Relaxed structures: P42/mnm MgF2(100) on Cmc21 Ge2ON2(110)

6 cells of MgF2(100) on 3 of Ge2ON2(110), with [01-1] along [1-10]; the film is strained by +3.7% and −3.0% in the plane and +0.3% along its normal. The learned potential PET-MAD placed the film on the substrate, for up to three pairs of terminations. DFT then relaxed up to 6 Å on each side of the interface, with the rest of the substrate held and the rest of the film rigid, and the same atoms of each slab alone.

The strained slab of P42/mnm MgF2(100) alone (96 F and 48 Mg atoms), relaxed in r2SCAN+rVV10:
144
Lattice="0 5.4668 0 -15.3273 0 0 0 0 32" pbc="T T F"
F -9.193 0.598 6.952
F -1.53 0.598 6.952
F -11.748 2.42 6.952
F -4.084 2.42 6.952
F -14.302 4.242 6.952
F -6.639 4.242 6.952
Mg -15.218 0.195 7.875
Mg -7.555 0.195 7.875
Mg -10.109 2.017 7.875
Mg -2.446 2.017 7.875
Mg -12.664 3.839 7.875
Mg -5 3.839 7.875
F -13.329 0.152 8.716
F -5.665 0.152 8.716
F -8.219 1.974 8.716
F -0.556 1.974 8.716
F -10.774 3.796 8.716
F -3.11 3.796 8.716
F -10.805 1.017 9.376
F -3.141 1.017 9.376
F -13.359 2.839 9.376
F -5.696 2.839 9.376
F -8.25 4.662 9.376
F -0.587 4.662 9.376
Mg -12.623 1.164 10.225
Mg -4.959 1.164 10.225
Mg -15.177 2.986 10.225
Mg -7.514 2.986 10.225
Mg -10.068 4.809 10.225
Mg -2.405 4.809 10.225
F -14.425 1.332 11.102
F -6.762 1.332 11.102
F -9.316 3.154 11.102
F -1.653 3.154 11.102
F -11.871 4.977 11.102
F -4.207 4.977 11.102
F -9.315 0.424 11.669
F -1.651 0.424 11.669
F -11.87 2.246 11.669
F -4.206 2.246 11.669
F -14.424 4.068 11.669
F -6.76 4.068 11.669
Mg -15.181 0.25 12.551
Mg -7.518 0.25 12.551
Mg -10.072 2.072 12.551
Mg -2.409 2.072 12.551
Mg -12.627 3.894 12.551
Mg -4.963 3.894 12.551
F -13.395 0.056 13.443
F -5.731 0.056 13.443
F -8.286 1.878 13.443
F -0.622 1.878 13.443
F -10.84 3.7 13.443
F -3.177 3.7 13.443
F -10.842 0.965 13.956
F -3.178 0.965 13.956
F -13.396 2.788 13.956
F -5.732 2.788 13.956
F -8.287 4.61 13.956
F -0.623 4.61 13.956
Mg -12.627 1.161 14.85
Mg -4.963 1.161 14.85
Mg -15.181 2.983 14.85
Mg -7.518 2.983 14.85
Mg -10.072 4.805 14.85
Mg -2.409 4.805 14.85
F -14.413 1.355 15.744
F -6.749 1.355 15.744
F -9.303 3.177 15.744
F -1.64 3.177 15.744
F -11.858 4.999 15.744
F -4.194 4.999 15.744
F -9.305 0.443 16.257
F -1.641 0.443 16.257
F -11.859 2.265 16.257
F -4.196 2.265 16.257
F -14.414 4.088 16.257
F -6.75 4.088 16.257
Mg -15.181 0.25 17.15
Mg -7.518 0.25 17.15
Mg -10.072 2.072 17.15
Mg -2.409 2.072 17.15
Mg -12.627 3.894 17.15
Mg -4.963 3.894 17.15
F -13.395 0.056 18.043
F -5.731 0.056 18.043
F -8.286 1.878 18.043
F -0.622 1.878 18.043
F -10.84 3.7 18.043
F -3.177 3.7 18.043
F -10.842 0.965 18.555
F -3.178 0.965 18.555
F -13.396 2.788 18.555
F -5.732 2.788 18.555
F -8.287 4.61 18.555
F -0.623 4.61 18.555
Mg -12.627 1.161 19.45
Mg -4.963 1.161 19.45
Mg -15.181 2.983 19.45
Mg -7.518 2.983 19.45
Mg -10.072 4.805 19.45
Mg -2.409 4.805 19.45
F -14.425 1.334 20.329
F -6.761 1.334 20.329
F -9.316 3.156 20.329
F -1.652 3.156 20.329
F -11.871 4.979 20.329
F -4.207 4.979 20.329
F -9.319 0.419 20.895
F -1.655 0.419 20.895
F -11.873 2.241 20.895
F -4.21 2.241 20.895
F -14.428 4.063 20.895
F -6.764 4.063 20.895
Mg -15.18 0.25 21.768
Mg -7.516 0.25 21.768
Mg -10.07 2.072 21.768
Mg -2.407 2.072 21.768
Mg -12.625 3.895 21.768
Mg -4.961 3.895 21.768
F -13.36 0.104 22.624
F -5.697 0.104 22.624
F -8.251 1.926 22.624
F -0.587 1.926 22.624
F -10.806 3.748 22.624
F -3.142 3.748 22.624
F -10.775 1.062 23.284
F -3.111 1.062 23.284
F -13.329 2.884 23.284
F -5.666 2.884 23.284
F -8.22 4.706 23.284
F -0.557 4.706 23.284
Mg -12.663 1.106 24.124
Mg -4.999 1.106 24.124
Mg -15.217 2.928 24.124
Mg -7.554 2.928 24.124
Mg -10.108 4.75 24.124
Mg -2.445 4.75 24.124
F -14.293 1.519 25.065
F -6.63 1.519 25.065
F -9.184 3.342 25.065
F -1.52 3.342 25.065
F -11.739 5.164 25.065
F -4.075 5.164 25.065
